Relaxed point defects in ScRh2Si (Cmcm)

Each is one defect in a periodic cell, named by the atoms that it adds and removes. Nearby atoms may have rearranged, and its site needn't be the most stable one. Unless it was free, the lattice is the bulk crystal's, which may come from another functional.

One Rh vacancy (Rh31Sc16Si16), relaxed in r2SCAN:
63
Lattice="6.163 0 -7.2078 -6.163 0 -7.2078 0 10.7292 0" pbc="T T T"
Si -1.499 2.79 -12.658
Si 1.499 2.79 -12.658
Sc 0 0.333 -12.617
Si 0 8.117 -12.625
Rh 0 3.888 -11.19
Rh -1.54 9.258 -11.135
Rh 1.54 9.258 -11.135
Rh -1.534 1.479 -10.496
Rh 1.534 1.479 -10.496
Rh -3.073 6.817 -10.491
Rh 0 6.836 -10.503
Rh 3.073 6.817 -10.491
Si -3.059 2.634 -9.01
Si 0 2.623 -9
Si 3.059 2.634 -9.01
Sc -1.536 5.057 -9.003
Sc 1.536 5.057 -9.003
Si -4.597 7.991 -9.028
Si -1.547 7.984 -9.013
Si 1.547 7.984 -9.013
Si 4.597 7.991 -9.028
Sc -3.077 10.437 -9.008
Sc 0 10.413 -9.015
Sc 3.077 10.437 -9.008
Sc -4.613 5.038 -8.94
Sc 4.613 5.038 -8.94
Rh -1.529 1.471 -7.516
Rh 1.529 1.471 -7.516
Rh -4.642 1.567 -7.544
Rh 4.642 1.567 -7.544
Rh -3.106 6.831 -7.513
Rh 0 6.849 -7.526
Rh 3.106 6.831 -7.513
Rh -3.018 3.875 -6.871
Rh 0 3.902 -6.861
Rh 3.018 3.875 -6.871
Rh -4.612 9.29 -6.901
Rh -1.553 9.251 -6.896
Rh 1.553 9.251 -6.896
Rh 4.612 9.29 -6.901
Sc -3.091 0.333 -5.414
Sc 0 0.293 -5.42
Sc 3.091 0.333 -5.414
Si -1.524 2.749 -5.384
Si 1.524 2.749 -5.384
Sc -4.632 5.653 -5.439
Sc -1.543 5.686 -5.388
Sc 1.543 5.686 -5.388
Sc 4.632 5.653 -5.439
Si -3.101 8.109 -5.406
Si 0 8.111 -5.404
Si 3.101 8.109 -5.406
Rh -3.087 3.893 -3.912
Rh 0 3.907 -3.851
Rh 3.087 3.893 -3.912
Rh -1.554 9.249 -3.933
Rh 1.554 9.249 -3.933
Rh -1.556 1.459 -3.311
Rh 1.556 1.459 -3.311
Rh 0 6.828 -3.273
Si 0 2.531 -1.864
Sc 0 10.392 -1.808
Rh 0 6.896 -0.334
